Relaxed point defects in W3O8Zn3 (P213)

Each is one defect in a periodic cell, named by the atoms that it adds and removes. Nearby atoms may have rearranged, and its site needn't be the most stable one. Unless it was free, the lattice is the bulk crystal's, which may come from another functional.

One interstitial W atom (O64W25Zn24, charge +4), loosely relaxed in r2SCAN:
113
Lattice="8.5278 8.5278 0 8.5278 0 -8.5278 0 8.5278 -8.5278" pbc="T T T"
Zn 8.589 8.628 -16.98
W 11.375 11.908 -16.431
Zn 10.253 10.086 -14.993
Zn 15.132 14.726 -14.639
O 11.46 11.513 -14.216
Zn 9.72 7.164 -13.909
O 9.394 9.153 -13.756
W 11.822 13.571 -13.844
W 13.506 11.725 -13.732
O 7.653 7.39 -13.634
O 13.868 13.73 -13.591
W 7.414 9.441 -13.493
Zn 16.933 12.878 -12.869
Zn 12.673 8.446 -12.718
Zn 12.708 16.954 -12.734
W 11.659 11.812 -12.053
O 11.371 9.769 -11.877
O 11.902 13.864 -11.875
O 9.554 7.552 -11.844
W 9.221 9.551 -11.764
W 7.515 7.74 -11.653
O 9.571 11.714 -11.724
O 13.661 11.95 -11.714
O 7.56 5.558 -11.472
O 7.199 9.764 -11.471
Zn 13.984 14.003 -11.519
O 5.434 7.546 -11.396
Zn 10.861 15.179 -10.955
Zn 10.897 6.606 -10.849
Zn 14.671 10.897 -10.472
Zn 6.113 10.927 -10.436
Zn 3.03 9.626 -9.974
O 11.538 11.87 -9.941
O 9.795 5.458 -9.775
Zn 11.522 9.784 -9.776
O 9.829 14.078 -9.796
O 11.868 7.75 -9.655
O 9.428 9.925 -9.71
W 9.498 3.392 -9.626
O 3.282 7.672 -9.638
W 9.47 12.058 -9.597
W 7.762 5.27 -9.452
O 7.414 7.388 -9.508
O 5.054 9.609 -9.503
O 13.596 9.689 -9.469
W 7.825 13.92 -9.544
O 7.434 3.308 -9.402
O 5.611 5.478 -9.425
W 5.277 7.558 -9.274
W 13.877 7.668 -9.34
O 7.365 11.925 -9.333
Zn 12.838 12.706 -8.622
Zn 8.605 8.607 -8.435
Zn 5.48 13.016 -8.248
O 3.068 9.665 -7.801
W 9.576 13.777 -7.776
W 9.632 5.237 -7.704
O 11.702 9.472 -7.716
O 1.332 7.342 -7.561
O 9.915 7.256 -7.628
W 3.425 7.51 -7.577
W 12.079 7.496 -7.616
O 9.398 11.725 -7.595
O 9.365 3.054 -7.544
O 11.906 5.296 -7.519
O 3.161 5.396 -7.468
W 5.156 9.302 -7.503
W 13.757 9.32 -7.479
O 7.505 13.646 -7.472
O 7.625 5.137 -7.43
O 4.973 11.471 -7.365
O 5.194 2.921 -7.32
Zn 7.238 3.045 -7.28
O 14.095 7.282 -7.314
O 5.446 7.304 -7.24
O 7.231 9.475 -7.21
Zn 7.493 11.474 -7.217
O 7.31 0.962 -7.138
Zn 10.468 10.432 -6.635
Zn 6.604 6.208 -6.186
O 1.19 5.174 -5.642
O 9.762 5.222 -5.637
O 3.005 3.03 -5.538
O 11.874 7.142 -5.528
O 3.275 7.187 -5.493
Zn 9.777 7.332 -5.526
O 5.315 1.089 -5.352
O 9.435 9.365 -5.443
O 5.29 9.644 -5.382
W 3.308 5.051 -5.341
O 7.709 7.452 -5.256
O 7.161 3.031 -5.213
W 5.027 3.227 -5.23
O 7.098 11.6 -5.236
O 5.36 5.231 -5.123
W 7.434 9.486 -5.064
Zn 8.4 4.352 -4.359
W 3.218 3.343 -3.536
O 9.628 7.627 -3.497
O 2.886 1.247 -3.419
W 9.27 9.618 -3.394
O 3.443 5.393 -3.345
W 7.576 7.801 -3.255
O 1.06 3.206 -3.187
O 5.212 3.492 -3.19
Zn 5.51 5.564 -3.116
O 7.635 5.68 -3.078
O 7.257 9.824 -3.053
O 5.494 7.657 -2.935
O 3.077 3.314 -1.363
O 0.951 1.338 -1.28
O 5.723 5.653 -1.086
O 7.482 7.529 -1.139

One interstitial W atom (O64W25Zn24, charge -2), relaxed in r2SCAN:
113
Lattice="8.5278 8.5278 0 8.5278 0 -8.5278 0 8.5278 -8.5278" pbc="T T T"
Zn 10.379 10.391 -15.137
Zn 15.199 14.632 -14.724
O 11.518 11.486 -14.059
Zn 9.732 7.3 -14.024
O 9.415 9.37 -13.836
W 11.834 13.518 -13.847
O 7.701 7.443 -13.661
W 13.541 11.709 -13.744
O 13.896 13.704 -13.609
W 7.415 9.506 -13.404
Zn 16.925 12.881 -12.915
Zn 12.669 8.461 -12.763
Zn 12.701 16.895 -12.738
O 9.634 7.584 -11.952
W 11.732 11.82 -12.028
O 11.421 9.734 -11.85
W 9.284 9.581 -11.779
O 11.971 13.866 -11.836
W 7.586 7.755 -11.671
O 9.616 11.696 -11.705
O 13.746 11.932 -11.686
O 7.584 5.62 -11.56
Zn 14.033 13.997 -11.556
O 5.485 7.56 -11.411
O 7.273 9.767 -11.385
Zn 10.923 6.661 -10.872
Zn 10.856 15.112 -10.887
Zn 14.718 10.818 -10.409
Zn 6.146 10.953 -10.414
Zn 3.169 9.81 -9.911
O 11.566 11.876 -9.917
O 9.786 5.553 -9.807
Zn 11.533 9.782 -9.76
O 3.309 7.695 -9.652
O 9.469 9.9 -9.721
O 9.735 14.087 -9.727
W 9.508 3.537 -9.637
O 7.453 7.425 -9.558
O 11.8 7.714 -9.56
W 7.771 5.308 -9.481
O 5.636 5.47 -9.463
W 13.845 7.629 -9.499
O 5.096 9.621 -9.5
W 9.472 12.046 -9.539
O 7.457 3.296 -9.369
O 13.531 9.704 -9.42
O 7.415 11.87 -9.363
W 7.678 13.907 -9.397
W 5.326 7.561 -9.297
Zn 0.796 8.833 -8.58
Zn 4.355 12.742 -8.624
Zn 12.852 12.7 -8.642
Zn 8.663 8.603 -8.436
W 15.64 7.993 -8.032
W 9.6 5.199 -7.786
O 3.103 9.439 -7.758
O 11.588 9.48 -7.77
W 9.555 13.676 -7.723
O 9.367 3.14 -7.633
O 9.901 7.262 -7.618
W 3.519 7.432 -7.587
O 1.511 7.175 -7.501
W 12.074 7.504 -7.513
W 5.191 9.275 -7.496
O 9.316 11.615 -7.546
O 7.595 5.05 -7.435
O 3.224 5.312 -7.435
O 11.722 5.317 -7.43
O 5.166 2.976 -7.275
Zn 7.296 3.04 -7.28
O 5.542 7.261 -7.275
W 13.603 9.386 -7.312
O 5.157 11.407 -7.322
Zn 7.27 11.455 -7.324
O 7.575 13.393 -7.332
O 7.281 9.433 -7.217
O 7.107 1.096 -6.857
O 13.944 7.542 -6.592
Zn 10.449 10.44 -6.621
Zn 6.64 6.143 -6.193
O 9.749 5.144 -5.65
O 1.216 5.194 -5.599
Zn 9.77 7.247 -5.563
O 2.996 3.043 -5.541
O 3.323 7.181 -5.5
O 11.776 7.098 -5.432
O 9.48 9.304 -5.45
O 5.336 9.594 -5.385
W 3.306 5.061 -5.324
O 7.745 7.425 -5.319
O 5.249 1.204 -5.169
W 5.013 3.257 -5.194
O 7.133 11.547 -5.198
O 7.147 3.071 -5.119
O 5.362 5.259 -5.102
W 7.481 9.477 -5.092
Zn 8.462 4.337 -4.326
W 3.191 3.365 -3.525
O 9.664 7.569 -3.512
O 2.925 1.247 -3.435
W 9.322 9.59 -3.423
O 1.076 3.232 -3.27
O 3.452 5.417 -3.32
W 7.612 7.749 -3.327
O 5.195 3.464 -3.159
Zn 5.545 5.5 -3.079
O 7.61 5.607 -3.095
O 5.503 7.592 -3.108
O 7.291 9.771 -3.059
O 1.161 1.518 -1.471
O 3.066 3.388 -1.396
O 7.41 7.322 -1.371
O 5.551 5.475 -1.05

One interstitial W atom (O64W25Zn24, charge -4, atomic moments summing to 1.8 μB), loosely relaxed in r2SCAN:
113
Lattice="8.5278 8.5278 0 8.5278 0 -8.5278 0 8.5278 -8.5278" pbc="T T T"
Zn 8.556 8.49 -16.902
Zn 10.402 10.374 -15.188
Zn 15.325 14.445 -14.582
O 11.467 11.515 -14.104
Zn 9.792 7.289 -14.047
O 9.453 9.308 -13.921
W 11.797 13.524 -13.868
W 13.506 11.71 -13.771
O 7.713 7.425 -13.702
W 7.448 9.434 -13.552
O 13.788 13.743 -13.595
Zn 16.87 13.006 -12.953
Zn 12.699 8.422 -12.662
Zn 12.665 16.945 -12.686
W 11.717 11.814 -12.082
O 9.645 7.572 -11.969
W 9.283 9.591 -11.883
O 11.405 9.729 -11.857
O 9.616 11.711 -11.869
O 11.929 13.866 -11.862
W 7.592 7.753 -11.722
O 13.702 11.965 -11.706
O 7.574 5.633 -11.5
O 7.243 9.762 -11.549
Zn 14.004 14.003 -11.541
O 5.486 7.574 -11.442
Zn 10.932 15.202 -10.958
Zn 10.875 6.586 -10.877
Zn 6.067 10.812 -10.425
Zn 14.599 10.876 -10.431
O 7.62 11.97 -10.076
O 11.716 11.84 -10.042
O 9.508 10.073 -9.911
O 9.767 5.478 -9.771
Zn 2.907 9.709 -9.765
O 9.779 14.213 -9.838
Zn 11.548 9.762 -9.709
W 9.655 12.131 -9.722
W 9.424 3.449 -9.597
O 7.481 7.354 -9.615
O 3.341 7.646 -9.625
O 11.819 7.658 -9.591
O 4.882 9.609 -9.59
W 7.73 5.28 -9.456
O 7.365 3.275 -9.353
O 5.616 5.476 -9.448
O 13.585 9.57 -9.44
W 7.789 13.878 -9.437
W 13.837 7.518 -9.252
W 5.35 7.614 -9.307
Zn 12.813 12.637 -8.566
Zn 4.327 12.65 -8.641
W 7.928 10.556 -8.493
Zn 8.796 8.317 -8.294
O 10.567 12.022 -7.927
W 9.741 13.849 -7.807
W 9.555 5.103 -7.746
O 11.671 9.383 -7.655
O 3.172 9.486 -7.71
O 9.268 3.07 -7.589
O 1.507 7.41 -7.586
W 3.581 7.498 -7.574
O 7.875 14.678 -7.642
O 11.686 5.253 -7.459
O 9.969 7.09 -7.51
W 12.04 7.4 -7.541
W 5.241 9.416 -7.533
O 7.535 5.01 -7.403
O 3.448 5.462 -7.388
W 13.709 9.218 -7.433
O 5.177 2.831 -7.285
Zn 7.226 2.963 -7.293
O 5.634 7.37 -7.298
O 5.06 11.457 -7.295
O 7.272 0.894 -7.154
O 14.037 7.193 -7.201
O 7.106 9.642 -6.904
Zn 10.062 10.455 -6.851
Zn 7.824 12.287 -6.688
Zn 6.595 6.159 -6.176
O 1.429 5.307 -5.668
O 9.688 5.158 -5.63
O 2.955 2.975 -5.528
O 11.817 7.139 -5.46
O 3.422 7.182 -5.47
Zn 9.727 7.292 -5.484
O 5.313 1.016 -5.318
W 3.362 5.023 -5.313
O 9.39 9.368 -5.307
O 5.208 9.597 -5.322
O 7.127 2.994 -5.21
W 4.986 3.159 -5.196
O 7.684 7.405 -5.226
O 5.413 5.154 -5.055
W 7.379 9.481 -4.934
O 6.986 11.422 -4.935
Zn 8.361 4.328 -4.366
W 3.168 3.292 -3.526
O 9.607 7.567 -3.466
O 2.839 1.194 -3.336
O 3.447 5.34 -3.302
W 9.229 9.565 -3.287
O 1.01 3.197 -3.19
W 7.555 7.725 -3.194
O 5.168 3.418 -3.141
Zn 5.523 5.446 -2.986
O 7.581 5.618 -3.048
O 5.443 7.536 -2.858
O 7.215 9.717 -2.894
O 2.975 3.297 -1.38
O 0.887 1.316 -1.188
O 7.406 7.477 -1.142
O 5.635 5.427 -0.891

One interstitial W atom (O64W25Zn24, charge +1, atomic moments summing to 0.9 μB), loosely relaxed in r2SCAN:
113
Lattice="8.5278 8.5278 0 8.5278 0 -8.5278 0 8.5278 -8.5278" pbc="T T T"
Zn 8.589 8.634 -16.939
W 11.61 11.994 -16.595
Zn 10.243 10.311 -15.064
Zn 15.128 14.695 -14.695
O 11.503 11.547 -14.139
Zn 9.731 7.224 -13.971
O 9.431 9.235 -13.825
W 11.845 13.584 -13.804
O 7.665 7.395 -13.682
W 13.546 11.733 -13.707
O 13.901 13.738 -13.57
W 7.433 9.45 -13.508
Zn 16.931 12.892 -12.87
Zn 12.659 8.456 -12.704
Zn 12.72 16.946 -12.721
W 11.694 11.838 -12.028
O 9.591 7.562 -11.903
O 11.375 9.763 -11.864
W 9.243 9.564 -11.799
O 11.981 13.886 -11.82
W 7.545 7.752 -11.685
O 9.582 11.707 -11.711
O 13.694 11.973 -11.674
O 7.583 5.603 -11.509
O 7.223 9.776 -11.488
Zn 14.033 14.018 -11.506
O 5.462 7.578 -11.394
Zn 10.884 15.169 -10.945
Zn 10.871 6.589 -10.846
Zn 14.674 10.889 -10.457
Zn 6.111 10.892 -10.434
Zn 3.005 9.606 -9.937
O 11.544 11.857 -9.902
O 9.804 5.436 -9.765
Zn 11.509 9.782 -9.775
O 9.866 14.06 -9.784
O 11.85 7.747 -9.656
O 9.42 9.915 -9.726
W 9.432 3.381 -9.597
O 7.434 7.426 -9.553
O 3.305 7.67 -9.629
W 9.473 12.05 -9.585
O 5.073 9.603 -9.468
O 13.565 9.699 -9.466
W 7.856 13.936 -9.53
O 7.37 3.312 -9.357
W 7.784 5.275 -9.435
O 5.618 5.487 -9.425
O 7.373 11.943 -9.375
W 5.303 7.556 -9.258
W 13.868 7.683 -9.328
Zn 5.102 12.824 -8.908
Zn 12.855 12.71 -8.63
Zn 8.609 8.599 -8.418
O 3.127 9.623 -7.774
W 9.594 13.76 -7.768
W 9.624 5.178 -7.699
O 11.677 9.488 -7.72
O 1.353 7.331 -7.569
O 9.901 7.284 -7.606
W 3.457 7.503 -7.567
W 12.052 7.499 -7.606
O 9.312 11.714 -7.587
O 9.171 3.082 -7.51
O 3.181 5.376 -7.452
W 5.188 9.28 -7.452
W 13.734 9.321 -7.469
O 7.566 13.668 -7.48
O 7.593 5.119 -7.414
O 11.715 5.409 -7.37
O 5.177 2.922 -7.3
Zn 7.202 3.046 -7.262
O 14.072 7.291 -7.305
Zn 7.311 11.563 -7.268
O 5.47 7.269 -7.231
O 7.271 9.461 -7.179
O 5.199 11.34 -7.177
O 7.284 0.928 -7.117
Zn 10.411 10.442 -6.66
Zn 6.628 6.192 -6.168
O 2.992 3.025 -5.573
O 1.201 5.192 -5.635
O 9.754 5.211 -5.602
O 3.29 7.174 -5.481
O 11.875 7.169 -5.495
Zn 9.775 7.311 -5.53
O 9.453 9.358 -5.422
O 5.32 1.089 -5.337
W 3.301 5.045 -5.338
O 5.325 9.597 -5.31
O 7.135 3.03 -5.164
W 5.011 3.22 -5.219
O 7.715 7.444 -5.244
O 7.136 11.587 -5.198
O 5.355 5.224 -5.111
W 7.452 9.485 -5.05
Zn 8.427 4.342 -4.359
W 3.178 3.317 -3.558
O 9.639 7.603 -3.484
O 2.885 1.215 -3.425
W 9.274 9.601 -3.375
O 3.43 5.368 -3.329
O 1.023 3.169 -3.229
O 5.174 3.479 -3.164
W 7.587 7.799 -3.243
Zn 5.522 5.589 -3.14
O 7.659 5.674 -3.085
O 7.263 9.817 -3.034
O 5.494 7.676 -2.931
O 2.893 3.155 -1.518
O 0.903 1.305 -1.263
O 5.845 5.749 -1.145
O 7.51 7.552 -1.128

One interstitial W atom (O64W25Zn24, charge +3, atomic moments summing to 1 μB), loosely relaxed in r2SCAN:
113
Lattice="8.5278 8.5278 0 8.5278 0 -8.5278 0 8.5278 -8.5278" pbc="T T T"
Zn 8.585 8.63 -16.977
W 11.379 11.9 -16.45
Zn 10.291 10.103 -14.984
Zn 15.131 14.734 -14.637
O 11.468 11.529 -14.178
Zn 9.726 7.177 -13.924
O 9.402 9.168 -13.764
W 11.83 13.583 -13.824
W 13.51 11.729 -13.721
O 7.662 7.399 -13.649
O 13.88 13.735 -13.581
W 7.42 9.446 -13.492
Zn 16.924 12.886 -12.87
Zn 12.666 8.452 -12.717
Zn 12.712 16.956 -12.732
W 11.666 11.83 -12.039
O 9.568 7.558 -11.859
O 11.37 9.769 -11.874
W 9.225 9.556 -11.769
O 11.939 13.877 -11.849
W 7.527 7.746 -11.661
O 9.572 11.719 -11.716
O 13.675 11.958 -11.704
O 7.571 5.583 -11.499
O 7.206 9.772 -11.472
Zn 14.012 14.005 -11.511
O 5.443 7.556 -11.401
Zn 10.863 15.175 -10.952
Zn 10.899 6.608 -10.85
Zn 14.678 10.901 -10.461
Zn 6.111 10.929 -10.435
Zn 3.024 9.629 -9.974
O 11.534 11.875 -9.923
O 9.806 5.459 -9.777
Zn 11.524 9.791 -9.781
O 9.82 14.078 -9.798
O 11.863 7.756 -9.653
O 9.427 9.927 -9.711
W 9.485 3.392 -9.637
O 3.29 7.673 -9.645
W 9.466 12.058 -9.593
O 7.42 7.411 -9.534
O 5.06 9.606 -9.504
O 13.583 9.693 -9.475
W 7.817 13.915 -9.54
O 7.424 3.289 -9.365
W 7.788 5.266 -9.444
O 5.625 5.478 -9.423
W 5.289 7.554 -9.279
W 13.874 7.672 -9.343
O 7.366 11.92 -9.332
Zn 12.848 12.708 -8.625
Zn 8.609 8.6 -8.438
Zn 5.414 13.067 -8.212
O 3.078 9.627 -7.805
W 9.57 13.776 -7.777
W 9.631 5.233 -7.709
O 11.697 9.48 -7.728
O 1.335 7.337 -7.57
O 9.916 7.266 -7.622
W 3.435 7.501 -7.586
W 12.07 7.501 -7.613
O 9.387 11.724 -7.592
O 9.365 3.048 -7.548
O 11.889 5.318 -7.463
O 3.157 5.387 -7.471
W 5.161 9.295 -7.507
W 13.754 9.328 -7.478
O 7.496 13.646 -7.47
O 7.624 5.091 -7.408
O 4.977 11.473 -7.364
O 5.188 2.922 -7.315
Zn 7.244 3.033 -7.282
O 14.089 7.287 -7.315
O 5.456 7.296 -7.243
O 7.236 9.472 -7.208
Zn 7.469 11.477 -7.233
O 7.313 0.954 -7.128
Zn 10.463 10.43 -6.639
Zn 6.612 6.189 -6.194
O 1.186 5.179 -5.646
O 9.764 5.224 -5.631
O 3.001 3.03 -5.549
O 3.279 7.186 -5.498
O 11.875 7.154 -5.517
Zn 9.777 7.327 -5.528
O 9.433 9.361 -5.445
O 5.288 9.642 -5.384
O 5.32 1.092 -5.346
W 3.305 5.048 -5.345
O 7.706 7.443 -5.261
O 7.157 3.031 -5.205
W 5.023 3.227 -5.232
O 7.103 11.593 -5.242
O 5.355 5.231 -5.124
W 7.432 9.48 -5.064
Zn 8.405 4.352 -4.364
W 3.209 3.336 -3.543
O 9.624 7.616 -3.496
O 2.877 1.237 -3.431
W 9.261 9.609 -3.395
O 3.439 5.388 -3.346
W 7.571 7.799 -3.26
O 1.048 3.194 -3.208
O 5.205 3.487 -3.191
Zn 5.501 5.558 -3.115
O 7.625 5.674 -3.078
O 7.247 9.82 -3.054
O 5.488 7.654 -2.938
O 3.052 3.259 -1.414
O 0.933 1.326 -1.288
O 5.717 5.648 -1.083
O 7.481 7.522 -1.142

One interstitial W atom (O64W25Zn24, charge -1, atomic moments summing to 0.9 μB), loosely relaxed in r2SCAN:
113
Lattice="8.5278 8.5278 0 8.5278 0 -8.5278 0 8.5278 -8.5278" pbc="T T T"
Zn 10.389 10.395 -15.138
Zn 15.191 14.594 -14.606
Zn 9.757 7.307 -14.001
O 11.514 11.483 -14.044
O 9.425 9.371 -13.838
W 11.823 13.514 -13.831
O 7.717 7.443 -13.665
W 13.534 11.704 -13.733
O 13.874 13.692 -13.562
W 7.425 9.507 -13.414
Zn 16.929 12.883 -12.902
Zn 12.668 8.457 -12.764
Zn 12.7 16.9 -12.731
W 11.728 11.812 -12.019
O 9.636 7.586 -11.938
W 9.283 9.58 -11.78
O 11.421 9.728 -11.833
O 11.953 13.859 -11.822
W 7.583 7.756 -11.672
O 9.606 11.698 -11.704
O 13.735 11.926 -11.673
O 7.579 5.625 -11.556
Zn 14.018 13.995 -11.526
O 5.485 7.562 -11.41
O 7.272 9.772 -11.397
Zn 10.929 6.658 -10.868
Zn 10.847 15.129 -10.897
Zn 14.726 10.827 -10.412
Zn 6.139 10.952 -10.424
Zn 3.17 9.815 -9.913
O 11.561 11.865 -9.893
O 9.788 5.556 -9.802
Zn 11.552 9.768 -9.751
O 3.305 7.698 -9.656
O 9.477 9.902 -9.715
O 9.713 14.095 -9.748
W 9.513 3.54 -9.638
O 7.448 7.43 -9.559
O 11.838 7.694 -9.553
W 9.488 12.034 -9.56
W 7.773 5.31 -9.477
W 13.875 7.644 -9.504
O 5.097 9.624 -9.5
O 7.463 3.296 -9.368
O 5.635 5.47 -9.449
O 13.566 9.696 -9.401
O 7.423 11.878 -9.385
W 7.672 13.908 -9.399
W 5.321 7.563 -9.296
Zn 0.757 8.845 -8.619
Zn 4.355 12.741 -8.623
Zn 12.861 12.697 -8.625
Zn 8.661 8.594 -8.434
W 15.683 7.901 -7.994
W 9.604 5.2 -7.782
O 3.102 9.44 -7.761
O 11.604 9.467 -7.754
W 9.514 13.736 -7.732
O 9.37 3.132 -7.638
O 9.914 7.263 -7.624
W 3.521 7.437 -7.593
O 9.353 11.689 -7.566
O 3.191 5.307 -7.454
O 1.499 7.195 -7.507
W 12.088 7.488 -7.501
W 5.185 9.279 -7.496
O 7.6 5.046 -7.433
O 11.731 5.318 -7.423
O 5.171 2.949 -7.278
Zn 7.299 3.033 -7.282
O 5.539 7.266 -7.277
W 13.622 9.358 -7.304
O 5.154 11.407 -7.316
Zn 7.265 11.47 -7.328
O 7.509 13.417 -7.334
O 7.283 9.456 -7.226
O 7.125 1.063 -6.881
O 13.964 7.496 -6.588
Zn 10.443 10.45 -6.635
Zn 6.637 6.143 -6.199
O 9.748 5.146 -5.65
O 1.197 5.208 -5.612
Zn 9.768 7.254 -5.57
O 2.994 3.041 -5.545
O 3.326 7.18 -5.51
O 9.474 9.318 -5.462
O 11.777 7.095 -5.429
O 5.333 9.592 -5.387
W 3.299 5.058 -5.337
O 7.739 7.433 -5.33
O 5.257 1.194 -5.18
W 5.012 3.254 -5.205
O 7.131 11.556 -5.202
O 7.146 3.062 -5.135
O 5.356 5.254 -5.114
W 7.477 9.487 -5.099
Zn 8.451 4.339 -4.342
W 3.189 3.366 -3.53
O 9.661 7.577 -3.528
O 2.922 1.25 -3.438
W 9.321 9.596 -3.433
O 1.078 3.232 -3.27
O 3.447 5.417 -3.335
W 7.613 7.751 -3.34
O 5.192 3.465 -3.171
Zn 5.536 5.503 -3.088
O 7.605 5.603 -3.098
O 5.505 7.596 -3.104
O 7.289 9.769 -3.063
O 1.159 1.519 -1.474
O 3.069 3.393 -1.402
O 7.422 7.323 -1.379
O 5.551 5.488 -1.049

One interstitial W atom (O64W25Zn24, charge -3, atomic moments summing to 0.9 μB), loosely relaxed in r2SCAN:
113
Lattice="8.5278 8.5278 0 8.5278 0 -8.5278 0 8.5278 -8.5278" pbc="T T T"
Zn 8.57 8.521 -16.916
Zn 10.397 10.391 -15.18
Zn 15.282 14.482 -14.581
O 11.477 11.518 -14.104
Zn 9.797 7.295 -14.044
O 9.454 9.307 -13.927
W 11.805 13.526 -13.87
W 13.509 11.71 -13.766
O 7.72 7.418 -13.713
W 7.449 9.433 -13.558
O 13.81 13.737 -13.592
Zn 16.913 13.01 -12.908
Zn 12.698 8.426 -12.661
Zn 12.667 16.946 -12.691
W 11.714 11.817 -12.079
O 9.643 7.573 -11.971
W 9.277 9.59 -11.887
O 11.402 9.733 -11.859
O 9.613 11.714 -11.858
O 11.932 13.87 -11.864
W 7.588 7.756 -11.733
O 13.701 11.961 -11.706
O 7.24 9.762 -11.555
O 7.567 5.632 -11.51
Zn 13.997 14.005 -11.53
O 5.483 7.581 -11.434
Zn 10.877 6.59 -10.881
Zn 10.934 15.198 -10.943
Zn 6.074 10.817 -10.446
Zn 14.604 10.873 -10.432
O 11.7 11.845 -10.033
O 7.617 11.956 -10.035
O 9.503 10.067 -9.911
O 9.764 5.484 -9.776
Zn 2.924 9.728 -9.768
O 9.799 14.194 -9.804
Zn 11.549 9.759 -9.719
W 9.645 12.121 -9.708
W 9.429 3.454 -9.598
O 7.459 7.342 -9.629
O 3.352 7.651 -9.613
O 11.82 7.659 -9.596
O 4.899 9.631 -9.565
W 7.73 5.276 -9.458
W 7.78 13.902 -9.479
O 7.369 3.273 -9.355
O 5.606 5.485 -9.44
O 13.584 9.573 -9.445
W 13.838 7.524 -9.255
W 5.353 7.621 -9.3
Zn 4.332 12.653 -8.638
Zn 12.814 12.652 -8.568
W 7.944 10.528 -8.474
Zn 8.773 8.269 -8.336
O 10.543 12.019 -7.904
W 9.557 5.108 -7.75
W 9.68 13.805 -7.778
O 11.664 9.387 -7.663
O 3.157 9.484 -7.705
O 9.269 3.076 -7.593
O 1.476 7.361 -7.603
W 3.564 7.5 -7.569
O 7.801 14.587 -7.644
O 11.69 5.256 -7.46
O 9.969 7.098 -7.508
W 12.039 7.404 -7.545
W 5.219 9.396 -7.516
O 7.538 5.012 -7.407
O 3.367 5.476 -7.426
W 13.706 9.225 -7.438
O 5.172 2.839 -7.294
Zn 7.226 2.965 -7.298
O 5.614 7.362 -7.285
O 5.112 11.46 -7.302
O 7.274 0.894 -7.16
O 14.034 7.204 -7.203
O 7.115 9.626 -6.91
Zn 10.113 10.452 -6.808
Zn 7.869 12.233 -6.611
Zn 6.606 6.161 -6.176
O 9.699 5.155 -5.634
O 1.413 5.308 -5.642
O 2.955 2.978 -5.524
O 11.824 7.138 -5.463
O 3.41 7.189 -5.479
Zn 9.737 7.281 -5.474
O 5.314 1.022 -5.324
W 3.355 5.028 -5.318
O 9.4 9.356 -5.316
O 5.216 9.597 -5.323
O 7.128 2.993 -5.217
W 4.991 3.162 -5.209
O 7.689 7.409 -5.221
O 5.405 5.16 -5.07
W 7.39 9.478 -4.939
O 6.997 11.44 -4.95
Zn 8.368 4.323 -4.379
W 3.172 3.297 -3.523
O 9.612 7.568 -3.453
O 2.85 1.2 -3.335
O 3.448 5.345 -3.313
W 9.242 9.568 -3.29
O 1.022 3.198 -3.19
O 5.171 3.424 -3.156
W 7.559 7.73 -3.192
O 7.581 5.619 -3.067
Zn 5.515 5.457 -3.003
O 5.45 7.542 -2.863
O 7.226 9.726 -2.905
O 2.983 3.308 -1.379
O 0.902 1.321 -1.194
O 7.413 7.496 -1.132
O 5.643 5.431 -0.905

One interstitial W atom (O64W25Zn24, charge -5, atomic moments summing to 0.9 μB), loosely relaxed in r2SCAN:
113
Lattice="8.5278 8.5278 0 8.5278 0 -8.5278 0 8.5278 -8.5278" pbc="T T T"
Zn 8.544 8.455 -16.888
Zn 10.414 10.361 -15.184
Zn 15.331 14.454 -14.6
O 11.453 11.515 -14.09
Zn 9.797 7.291 -14.036
O 9.449 9.313 -13.908
W 11.79 13.524 -13.868
W 13.498 11.714 -13.776
O 7.709 7.429 -13.689
O 13.777 13.748 -13.604
W 7.444 9.435 -13.532
Zn 16.854 13.005 -13.006
Zn 12.7 8.43 -12.663
Zn 12.665 16.939 -12.676
W 11.725 11.816 -12.077
O 9.646 7.575 -11.961
W 9.281 9.594 -11.872
O 11.408 9.73 -11.854
O 9.64 11.712 -11.888
O 11.928 13.869 -11.861
W 7.593 7.753 -11.707
O 13.717 11.97 -11.709
O 7.585 5.624 -11.504
O 5.486 7.549 -11.453
O 7.231 9.761 -11.524
Zn 14.014 13.994 -11.549
Zn 10.911 15.202 -10.977
Zn 10.874 6.583 -10.873
Zn 14.596 10.881 -10.429
Zn 6.053 10.841 -10.311
O 7.707 11.976 -10.167
O 11.754 11.843 -10.041
O 9.537 10.095 -9.911
O 9.774 5.466 -9.771
Zn 2.883 9.676 -9.766
O 9.756 14.251 -9.83
Zn 11.551 9.771 -9.699
W 9.693 12.162 -9.734
W 9.425 3.437 -9.598
O 7.493 7.342 -9.612
O 3.317 7.614 -9.631
O 11.812 7.666 -9.591
O 4.844 9.542 -9.632
W 7.735 5.27 -9.459
O 5.627 5.451 -9.452
O 13.584 9.578 -9.433
W 7.784 13.851 -9.412
O 7.368 3.263 -9.347
W 13.829 7.523 -9.254
W 5.342 7.596 -9.317
Zn 4.364 12.641 -8.652
W 7.946 10.592 -8.546
Zn 12.825 12.631 -8.547
Zn 8.775 8.335 -8.269
O 10.602 12.031 -7.931
W 9.771 13.865 -7.804
W 9.558 5.095 -7.747
O 3.169 9.477 -7.721
O 9.275 3.06 -7.586
O 1.529 7.425 -7.558
W 3.596 7.494 -7.574
W 5.247 9.434 -7.556
O 11.667 9.385 -7.646
O 7.924 14.742 -7.643
O 11.685 5.255 -7.464
O 9.962 7.089 -7.518
W 12.036 7.4 -7.542
O 7.536 5 -7.404
W 13.707 9.212 -7.427
O 5.185 2.823 -7.266
Zn 7.235 2.952 -7.285
O 3.496 5.45 -7.347
O 5.655 7.379 -7.311
O 4.986 11.45 -7.267
O 14.036 7.186 -7.204
O 7.27 0.887 -7.142
O 7.092 9.682 -6.925
Zn 10.034 10.492 -6.851
Zn 7.762 12.334 -6.782
Zn 6.588 6.151 -6.183
O 1.439 5.306 -5.653
O 9.68 5.159 -5.629
O 2.961 2.972 -5.516
O 11.809 7.142 -5.461
O 3.433 7.177 -5.453
Zn 9.717 7.296 -5.494
O 5.31 1.006 -5.311
W 3.371 5.021 -5.297
O 9.381 9.372 -5.315
O 5.206 9.602 -5.325
O 7.13 2.992 -5.201
W 4.992 3.148 -5.175
O 7.671 7.409 -5.239
O 5.423 5.147 -5.041
W 7.369 9.492 -4.954
O 6.984 11.431 -4.96
Zn 8.357 4.326 -4.348
W 3.172 3.28 -3.511
O 9.59 7.569 -3.482
O 2.825 1.183 -3.343
O 3.451 5.331 -3.284
W 9.216 9.567 -3.298
O 1.004 3.194 -3.195
W 7.541 7.729 -3.204
O 5.176 3.4 -3.116
Zn 5.528 5.436 -2.979
O 7.579 5.627 -3.046
O 5.432 7.542 -2.859
O 7.2 9.724 -2.911
O 2.97 3.277 -1.375
O 0.868 1.305 -1.191
O 7.388 7.473 -1.152
O 5.617 5.449 -0.907
